Relaxed structures: Pm-3m BaSnO3(110) on P-43m Cu3NbSe4(110)

2 cells of BaSnO3(110) on 1 of Cu3NbSe4(110), with [1-10] along [001]; the film is strained by −3.6% and −3.6% in the plane and +2.4% along its normal. The learned potential PET-MAD placed the film on the substrate, for up to three pairs of terminations. DFT then relaxed up to 6 Å on each side of the interface, with the rest of the substrate held and the rest of the film rigid, and the same atoms of each slab alone.

The interface (14 Ba, 18 Cu, 6 Nb, 42 O, 24 Se and 14 Sn atoms), relaxed in r2SCAN+rVV10:
118
Lattice="5.6223 0 0 0 7.9511 0 0 0 60.48" pbc="T T F"
Se 4.296 0.237 7.844
Cu 3.053 2.118 8.338
Se 1.396 5.998 9.815
Nb 2.812 7.944 9.814
Cu 0.006 0.035 9.862
Se 1.383 2.058 9.953
Se 4.225 3.978 11.829
Cu 2.759 5.951 11.81
Se 4.208 7.911 11.828
Cu 2.852 1.959 11.873
Se 1.397 1.975 13.825
Cu 0 3.976 13.825
Nb 2.811 3.976 13.825
Se 1.397 5.976 13.825
Se 4.226 0 15.801
Cu 2.811 1.988 15.813
Se 4.226 3.976 15.826
Cu 2.811 5.963 15.813
Cu 0 0 17.801
Nb 2.811 0 17.801
Se 1.397 2 17.801
Se 1.397 5.951 17.801
Se 4.226 0 19.801
Cu 2.811 1.988 19.789
Se 4.226 3.976 19.776
Cu 2.811 5.963 19.789
Se 1.397 1.975 21.776
Cu 0 3.976 21.776
Nb 2.811 3.976 21.776
Se 1.397 5.976 21.776
Se 4.226 0 23.752
Cu 2.811 1.988 23.764
Se 4.226 3.976 23.777
Cu 2.811 5.963 23.764
Cu 0 0 25.752
Nb 2.811 0 25.752
Se 1.397 2 25.752
Se 1.397 5.951 25.752
Cu 2.946 5.873 27.622
Cu 2.721 1.958 27.818
Se 4.117 3.855 27.762
Se 4.234 7.944 27.752
Cu 0.122 3.894 29.366
Se 1.406 5.998 29.368
Se 1.362 1.953 29.76
Nb 2.736 4.041 30.012
Cu 3.014 6.612 30.989
Se 4.801 5.019 31.286
O 2.189 4.078 32.058
O 2.317 7.869 32.245
Ba 0.971 2.077 33.07
O 3.927 2.073 33.229
Sn 3.698 4.093 33.508
Ba 0.965 6.049 33.649
Sn 3.654 0.139 33.685
O 3.745 6.107 33.969
O 5.252 0.239 34.913
O 2.31 3.938 35
O 5.163 3.966 34.972
O 2.352 0.309 35.162
O 0.918 6.081 36.441
Sn 0.9 0.153 36.542
Sn 0.903 4.06 36.499
Ba 3.728 2.14 36.576
Ba 3.722 6.065 36.604
O 0.877 2.111 36.747
O 2.308 0.121 38.028
O 5.119 0.121 38.028
O 2.308 4.097 38.028
O 5.119 4.097 38.028
Sn 3.713 0.121 39.521
Ba 0.902 2.109 39.521
O 3.713 2.109 39.521
Sn 3.713 4.097 39.521
Ba 0.902 6.085 39.521
O 3.713 6.085 39.521
O 2.308 0.121 41.014
O 5.119 0.121 41.014
O 2.308 4.097 41.014
O 5.119 4.097 41.014
Sn 0.902 0.121 42.507
O 0.902 2.109 42.507
Ba 3.713 2.109 42.507
Sn 0.902 4.097 42.507
O 0.902 6.085 42.507
Ba 3.713 6.085 42.507
O 2.308 0.121 44
O 5.119 0.121 44
O 2.308 4.097 44
O 5.119 4.097 44
Sn 3.713 0.121 45.493
Ba 0.902 2.109 45.493
O 3.713 2.109 45.493
Sn 3.713 4.097 45.493
Ba 0.902 6.085 45.493
O 3.713 6.085 45.493
O 2.308 0.121 46.986
O 5.119 0.121 46.986
O 2.308 4.097 46.986
O 5.119 4.097 46.986
Ba 3.735 2.107 48.431
Ba 3.735 6.082 48.431
Sn 0.902 0.121 48.491
O 0.897 2.109 48.477
Sn 0.902 4.096 48.491
O 0.897 6.084 48.477
O 2.421 0.121 49.83
O 2.421 4.096 49.83
O 5.209 0.122 50.09
O 5.209 4.097 50.09
Sn 3.654 0.121 51.411
Sn 3.654 4.096 51.411
Ba 1.024 2.108 51.645
O 4.042 2.108 51.628
Ba 1.024 6.084 51.645
O 4.042 6.084 51.628
O 2.186 0.12 52.689
O 2.186 4.096 52.689

The strained slab of Pm-3m BaSnO3(110) alone (14 Ba, 42 O and 14 Sn atoms), relaxed in r2SCAN+rVV10:
70
Lattice="5.6223 0 0 0 7.9511 0 0 0 33.6" pbc="T T F"
O 2.203 0.132 6.625
O 2.203 4.107 6.625
Ba 1.023 2.119 7.642
Ba 1.023 6.094 7.642
O 4.033 2.119 7.71
O 4.033 6.095 7.709
Sn 3.659 0.131 7.903
Sn 3.659 4.107 7.903
O 5.209 0.131 9.222
O 5.209 4.107 9.222
O 2.421 0.132 9.477
O 2.421 4.107 9.477
Sn 0.907 0.131 10.815
O 0.904 2.119 10.843
Sn 0.907 4.107 10.815
O 0.904 6.094 10.843
Ba 3.741 2.119 10.866
Ba 3.741 6.095 10.866
O 2.317 0.132 12.319
O 5.128 0.132 12.319
O 2.317 4.107 12.319
O 5.128 4.107 12.319
Sn 3.722 0.132 13.812
Ba 0.911 2.119 13.812
O 3.722 2.119 13.812
Sn 3.722 4.107 13.812
Ba 0.911 6.095 13.812
O 3.722 6.095 13.812
O 2.317 0.132 15.305
O 5.128 0.132 15.305
O 2.317 4.107 15.305
O 5.128 4.107 15.305
Sn 0.911 0.132 16.798
O 0.911 2.119 16.798
Ba 3.722 2.119 16.798
Sn 0.911 4.107 16.798
O 0.911 6.095 16.798
Ba 3.722 6.095 16.798
O 2.317 0.132 18.291
O 5.128 0.132 18.291
O 2.317 4.107 18.291
O 5.128 4.107 18.291
Sn 3.722 0.132 19.785
Ba 0.911 2.119 19.785
O 3.722 2.119 19.785
Sn 3.722 4.107 19.785
Ba 0.911 6.095 19.785
O 3.722 6.095 19.785
O 2.317 0.132 21.278
O 5.128 0.132 21.278
O 2.317 4.107 21.278
O 5.128 4.107 21.278
Ba 3.744 2.117 22.723
Ba 3.744 6.092 22.723
Sn 0.91 0.131 22.782
O 0.906 2.119 22.768
Sn 0.91 4.106 22.782
O 0.906 6.094 22.768
O 2.43 0.131 24.122
O 2.43 4.106 24.122
O 5.218 0.132 24.381
O 5.218 4.107 24.381
Sn 3.663 0.131 25.703
Sn 3.663 4.106 25.703
Ba 1.033 2.118 25.937
O 4.051 2.118 25.919
Ba 1.033 6.094 25.937
O 4.051 6.094 25.919
O 2.195 0.131 26.981
O 2.195 4.106 26.981
